Relaxed structures: P-6m2 InSe(0001) on Fm-3m CeO2(111)

1 cell of InSe(0001) on 1 of CeO2(111), with [11-20] along [10-1]; the film is strained by −4.8% and −4.8% in the plane and +3.2% along its normal. The learned potential PET-MAD placed the film on the substrate, for up to three pairs of terminations. DFT then relaxed up to 6 Å on each side of the interface, with the rest of the substrate held and the rest of the film rigid, and the same atoms of each slab alone.

The interface (6 Ce, 8 In, 12 O and 8 Se atoms), relaxed in r2SCAN+rVV10:
34
Lattice="3.8341 0 0 -1.917 3.3204 0 0 0 64.8" pbc="T T F"
O 0.004 0.002 6.719
Ce 1.919 1.106 7.474
O 0.002 2.215 8.273
O 1.918 1.107 9.794
Ce -0.002 2.216 10.589
O 0 0 11.364
O 0 2.214 12.926
Ce 0 0 13.709
O 1.917 1.107 14.492
O 0 0 16.057
Ce 1.917 1.107 16.84
O 0 2.214 17.622
O 1.917 1.107 19.188
Ce 0 2.214 19.971
O 0 0 20.765
O -0.001 2.214 22.29
Ce -0.001 0.001 23.078
O 1.916 1.108 23.841
Se 3.829 0.006 26.468
In -0.005 2.22 27.823
In -0.007 2.221 30.596
Se 3.827 0.008 31.968
Se -0.008 2.22 35.166
In 1.909 1.113 36.537
In 1.906 1.113 39.311
Se -0.011 2.22 40.682
Se -0.002 0.007 43.883
In -0.002 2.221 45.255
In -0.007 2.221 48.03
Se 3.827 0.008 49.401
Se -0.008 2.22 52.6
In 1.909 1.113 53.971
In 1.913 1.117 56.742
Se -0.002 2.223 58.113

The strained slab of P-6m2 InSe(0001) alone (8 In and 8 Se atoms), relaxed in r2SCAN+rVV10:
16
Lattice="3.8341 0 0 -1.917 3.3204 0 0 0 44.8" pbc="T T F"
Se -0.007 0.014 6.572
In -0.008 2.227 7.943
In -0.01 2.223 10.716
Se 3.824 0.01 12.084
Se -0.011 2.223 15.282
In 1.906 1.116 16.653
In 1.903 1.116 19.427
Se -0.014 2.223 20.798
Se -0.005 0.01 23.999
In -0.005 2.223 25.37
In -0.01 2.223 28.146
Se 3.824 0.01 29.517
Se -0.011 2.223 32.716
In 1.906 1.116 34.087
In 1.911 1.12 36.858
Se -0.005 2.225 38.228
